Relaxed surfaces of CaTe13Cr6O36 (P3)

Miller indices refer to the conventional cell with roughly a = 9.2 Å, c = 15.4 Å. A slab's termination, or an adsorbate's site, needn't be the most stable one. Unless it was free, the lattice is the bulk crystal's, which may come from another functional.

A (0001) slab (1 Ca, 6 Cr, 36 O and 13 Te atoms), relaxed in r2SCAN with the first 28 atoms held:
56
Lattice="9.3073 0 0 -4.6536 8.0603 0 0 0 31.3039" pbc="T T F"
Cr 4.654 2.687 12.557
O 1.022 3.821 12.679
O -1.855 5.265 12.679
O 0.833 7.034 12.679
O 5.346 1.376 14.003
O 3.173 2.743 14.003
O 5.442 3.942 14.003
Te -1.937 3.962 13.959
Te 2.191 4.402 13.959
Te -0.254 7.757 13.959
Cr 4.654 2.687 15.334
O 1.019 4.014 15.421
O -1.687 5.171 15.421
O 0.668 6.936 15.421
O 3.884 1.243 16.44
O 6.289 2.742 16.44
O 3.788 4.076 16.44
Cr 0 5.374 16.363
Te 4.96 0.312 17.657
Te 2.443 3.609 17.657
O -0.82 4.072 17.723
Te 6.557 4.14 17.657
O 1.537 5.314 17.723
O -0.717 6.734 17.723
Cr 0 5.374 19.024
O 4.043 1.093 19.167
O 6.339 2.955 19.167
O 3.579 4.012 19.167
Cr 4.654 2.687 7.938
O 4.026 1.167 8.6
O 6.284 2.903 8.6
O 3.651 3.991 8.6
O -0.904 3.722 10.099
O 1.882 5.417 10.099
O -0.978 6.982 10.099
Te 4.818 0.322 10.174
Te 2.524 3.727 10.174
Te 6.62 4.011 10.174
Ca 0 5.374 11.313
O 3.872 1.294 11.513
O 6.251 2.706 11.513
O 3.838 4.06 11.513
O 0.86 3.996 20.112
O -1.623 5.318 20.112
O 0.763 6.807 20.112
Cr 4.654 2.687 20.253
Te -2.001 3.756 21.073
Te 2.402 4.449 21.073
Te -0.4 7.916 21.073
O 5.415 1.269 21.386
O 3.045 2.736 21.386
O 5.501 4.055 21.386
O 1.319 4.333 22.861
O -1.561 4.751 22.861
O 0.242 7.037 22.861
Te 0 5.374 23.675

A (10-12) slab (2 Ca, 12 Cr, 72 O and 26 Te atoms), relaxed in r2SCAN with the first 46 atoms held:
112
Lattice="9.3073 0 0 0 22.3296 0 0 0 25.5311" pbc="T T F"
O 5.675 9.487 10.597
Te 2.255 21.676 10.796
Te 0.256 5.258 10.97
Te 4.96 16.218 11.042
Te 6.845 10.792 11.119
Cr 4.654 19.654 11.196
Te 7.356 21.295 11.161
O 7.64 0.874 11.324
Cr 0 8.584 11.294
O 5.457 21.509 11.268
Te 2.717 10.474 11.424
O 8.564 6.796 11.452
O 0.789 10.491 11.47
O 2.966 12.359 11.643
O 4.043 17.827 11.592
Te 0 1.789 11.97
O 8.577 4.046 12.003
O 1.018 0.063 12.101
O 3.136 20.616 12.124
Cr 4.654 13.157 12.182
O 3.936 15.081 12.223
O 7.826 9.625 12.3
O 5.673 11.524 12.444
O 3.811 0.976 13.091
O 8.441 12.274 13.137
O 5.368 19.611 13.087
O 1.757 2.763 13.233
O 0.692 8.639 13.245
O 6.191 14.056 13.206
Cr 4.654 21.602 13.228
Cr 0 10.506 13.299
O 5.428 16.773 13.811
O 6.222 0.069 13.96
O 0.833 5.988 13.951
Te 1.904 13.162 13.971
Te 4.349 18.297 14.035
O 8.281 1.85 14.109
Te 6.411 1.956 14.134
O 1.636 11.311 14.059
O 3.834 13.159 14.065
Cr 4.654 14.998 14.104
Ca 0 3.955 14.231
Te 7.097 12.779 14.338
Te 2.64 1.636 14.441
Te 9.053 7.395 14.375
O 2.981 15.65 14.887
O 0.328 3.151 7.423
O 8.442 6.685 7.521
O 3.657 18.033 7.481
O 6.548 8.73 7.593
O 4.775 14.601 7.61
O 1.592 20.002 7.643
Cr 0.053 5.093 7.813
O 0.43 0.265 7.908
Cr 4.635 16.399 7.87
O 5.203 11.907 8.191
O 6.227 17.299 8.224
O 8.366 19.083 8.279
O 1.545 5.952 8.42
O 3.576 7.812 8.391
Te 6.503 19.163 8.398
Te 8.855 1.828 8.47
Ca 4.747 9.712 8.477
Cr 0.018 20.776 8.483
Te 1.768 7.881 8.567
Te 2.391 18.695 8.702
Te 7.256 7.55 8.775
Te 4.145 13.233 8.824
O 7.596 21.418 9.297
O 8.563 4.725 9.432
O 3.82 16.161 9.544
O 8.493 8.783 9.567
O 2.884 10.553 9.598
O 3.606 19.923 9.574
O 0.65 1.981 10.047
O 0.856 20.543 10.196
O 6.315 19.128 10.308
O 5.217 13.684 10.368
O 1.614 7.907 10.472
O 3.903 21.287 14.933
O 3.802 2.944 15.132
O 8.563 10.205 15.091
O 8.292 14.11 15.063
O 7.361 4.422 15.221
O 5.498 14.743 15.81
O 5.234 18.635 15.789
O 1.725 13.396 15.894
O 6.149 1.865 16
O 0.709 7.781 15.976
O 0.856 3.911 16.256
Te 6.905 15.862 16.41
Te 4.848 21.703 16.527
Te 0.336 10.433 16.633
Cr 9.219 13.866 16.702
Te 2.675 15.383 16.717
Cr 4.578 2.766 16.871
Te 2.235 4.978 16.874
O 0.843 15.622 16.894
O 3.856 0.858 17.046
O 2.99 17.406 17.004
Te 7.498 4.371 17.063
O 8.792 12.053 17.143
O 7.762 6.269 17.292
O 5.638 4.248 17.403
O 3.899 20.317 17.471
Cr 9.252 7.32 17.617
O 7.68 14.656 17.592
Te 4.534 18.35 17.592
O 5.764 16.734 17.692
O 3.092 3.599 17.819
O 8.838 9.219 17.834
O 1.163 5.949 18.136

A (01-12) slab (2 Ca, 12 Cr, 72 O and 26 Te atoms), relaxed in r2SCAN with the first 44 atoms held:
112
Lattice="9.3073 0 0 0 22.3296 0 0 0 25.6051" pbc="T T F"
Te 0.256 5.469 10.984
Te 2.191 11.202 11.026
Cr 4.654 13.392 11.22
Te 4.96 16.714 11.186
Cr 0 2.159 11.291
Te 7.371 11.52 11.331
O 5.442 11.566 11.312
Te 6.909 22.056 11.321
O 7.452 9.694 11.353
O 3.884 15.2 11.42
O 0.803 0.205 11.467
O 8.582 3.911 11.475
O 2.981 20.58 11.59
Te 2.703 0.107 11.685
Ca 0 8.782 12.147
O 3.173 12.431 12.142
O 8.577 6.553 12.151
O 7.789 1.099 12.323
O 3.936 17.942 12.272
Cr 4.654 19.825 12.274
O 1.022 10.736 12.352
O 5.552 21.548 12.518
O 3.812 9.723 13.106
O 5.346 13.418 13.087
O 8.232 20.907 13.113
Cr 4.654 11.471 13.225
Cr 0 0.211 13.323
O 0.715 2.103 13.286
O 6.191 18.968 13.254
O 1.757 7.836 13.381
O 5.322 16.204 13.794
O 1.685 21.67 13.845
O 6.238 10.652 13.997
O 0.649 4.735 14.129
Te 6.411 8.77 14.149
Te 1.904 19.77 14.115
O 3.834 19.865 14.114
Cr 4.654 17.983 14.196
O 8.281 8.749 14.256
Te 4.399 14.599 14.282
Te 0 6.615 14.408
Te 2.64 9.091 14.456
Te 7.097 20.153 14.482
Te 9.003 3.106 14.56
O 0.202 7.327 7.441
O 8.376 3.881 7.496
O 3.608 15.174 7.593
O 1.619 13.02 7.726
Cr 0.097 5.519 7.819
O 5.305 18.522 7.754
O 6.385 1.85 7.891
Cr 4.747 16.64 7.961
O 0.524 10.311 8.226
O 6.312 15.741 8.203
O 1.646 4.58 8.383
O 8.424 13.924 8.395
Te 6.556 13.851 8.547
Cr 0.057 12.228 8.634
O 5.525 21.267 8.574
Te 4.766 0.875 8.662
Te 1.991 2.747 8.748
Te 8.896 8.738 8.658
Te 2.44 14.286 8.825
O 3.87 2.845 8.938
Te 7.295 3.204 8.88
Te 4.486 19.697 8.956
O 8.498 5.709 9.438
O 7.628 11.65 9.446
O 3.778 13.128 9.51
O 8.56 1.963 9.557
O 4.003 17.192 9.589
O 3.064 0.288 9.798
O 0.649 8.191 10.069
O 0.954 12.453 10.286
O 5.682 1.032 10.397
O 6.297 14.081 10.404
O 1.639 2.839 10.596
O 5.476 19.47 10.554
O 3.923 11.718 15.014
O 2.968 17.486 15.021
O 8.508 19.036 15.006
O 8.736 0.735 15.147
O 3.778 7.711 15.158
O 7.645 5.916 15.333
O 5.398 14.287 15.792
O 5.644 18.284 15.816
O 6.245 8.559 16.039
O 1.637 19.988 15.957
O 0.806 3.01 16.085
O 0.865 6.684 16.215
Te 4.938 11.305 16.586
Te 0.44 0.231 16.72
Te 6.891 17.099 16.705
Cr 4.597 7.916 16.83
Cr 9.256 19.227 16.752
Te 2.345 5.641 16.918
Te 2.737 17.487 16.93
O 3.974 9.699 17.006
O 0.854 17.586 16.978
O 8.682 21.107 17.129
Te 7.432 6.22 17.223
O 2.831 15.68 17.184
O 5.59 6.19 17.283
O 7.795 4.384 17.603
O 7.708 18.531 17.612
Cr 0.031 3.358 17.758
O 3.077 7.047 17.845
O 4.134 12.38 17.828
Ca 4.572 14.564 17.848
O 9.018 1.504 17.94
O 5.785 16.461 18.022
O 1.244 4.791 18.199

A (10-11) slab (2 Ca, 12 Cr, 72 O and 26 Te atoms, net moment 0.2 μB), relaxed in r2SCAN with the first 56 atoms held:
112
Lattice="9.3073 0 0 4.6536 17.4271 0 0 0 30.4835" pbc="T T F"
O 8.441 3.871 11.922
O 7.826 1.093 11.976
Cr 4.654 6.761 11.966
Te 4.91 13.957 12.114
O 13.218 15.569 12.079
O 5.303 10.733 12.289
Te 1.904 4.979 12.427
O 3.834 5.006 12.518
O 2.981 7.63 12.5
Cr 9.307 2.247 12.641
Te 7.097 4.733 12.898
O 1.636 3.254 13.104
O 0.692 0.462 13.188
O 8.232 6.259 13.239
O 3.923 13.14 13.481
O 5.552 7.01 13.688
Te 6.909 8.301 13.841
O 2.987 9.918 13.852
O 1.685 5.77 14.176
Te 4.654 10.991 14.172
Te 2.703 8.057 14.309
O 10.111 8.294 14.342
O 8.538 2.56 14.434
O 5.487 15.603 14.705
Te 13.706 17.072 14.656
O 5.671 9.397 14.849
Cr 9.307 6.514 14.867
O 6.41 12.318 15.057
O 7.789 7.722 15.439
O 8.464 10.579 15.494
Ca 4.654 13.767 15.62
Te 9.614 3.209 15.822
O 8.697 4.909 15.827
O 0.668 0.562 16.06
Cr 9.307 9.01 16.169
O 3.627 11.733 16.179
Te 11.064 11.842 16.169
O 12.106 14.785 16.274
O 10.875 9.998 16.608
Te 7.294 11.637 16.562
O 10.022 7.078 16.673
O 8.466 13.11 16.792
O 8.59 2.51 17.304
O 5.675 14.117 17.554
Te 6.845 15.52 17.63
O 12.273 17.172 17.626
Cr 9.307 0.674 17.881
O 8.582 9.323 17.902
O 10.892 12.514 17.933
Te 9.003 6.136 17.991
Te 12.024 15.317 18.021
O 10.096 15.347 18.06
O 10.081 4.621 18.267
Cr 9.307 13.484 18.503
O 1.537 1.853 18.563
O 5.673 16.637 18.652
O 4.484 1.95 6.86
O 11.327 16.154 7.671
Te 3.615 3.079 7.988
Ca 9.543 17.411 7.999
O 3.871 14.181 8.329
O 8.205 15.777 8.649
Te 6.399 15.752 8.893
O 2.983 1.407 9.004
O 5.065 3.617 9.023
Cr 4.823 12.802 9.186
Te 11.962 15.392 9.198
O 5.108 10.89 9.464
O 6.268 13.919 9.48
O 13.194 16.796 9.625
O 5.659 0.559 10.07
O 3.964 6.04 10.294
Te 6.827 1.916 10.497
O 2.878 3.456 10.599
O 6.361 16.526 10.657
Cr 4.592 4.439 10.776
O 3.926 13.033 10.778
O 0.82 1.648 10.876
Te 2.721 1.584 10.911
Te 4.335 9.881 10.852
O 5.394 8.375 11.058
Cr 4.652 17.222 11.336
O 6.204 5.543 11.422
O 5.662 2.893 11.613
O 8.376 17.419 18.955
Cr 9.31 3.044 19.096
O 7.819 14.764 19.104
O 8.57 11.774 19.236
Te 9.55 10.195 19.262
Te 6.541 1.224 19.489
O 7.691 4.062 19.538
O 9.899 7.049 19.542
O 8.465 1.294 19.634
Cr 9.356 15.803 19.82
Te 2.471 0.91 19.976
O 3.707 2.384 20.226
O 10.908 16.962 20.219
O 9.948 14.237 20.271
O 8.598 9.21 20.615
O 10.122 3.383 20.809
Te 2.226 4.629 20.934
O 7.661 6.315 21.125
O 6.401 2.167 21.189
Te 9.224 7.377 21.336
Te 7.361 4.284 21.368
O 5.521 4.575 21.452
O 8.454 16.39 21.481
Cr 4.611 2.875 21.791
O 10.475 5.874 21.932
O 3.074 3.867 22.403
O 4.34 1.41 22.933
Te 9.283 16.982 23.05
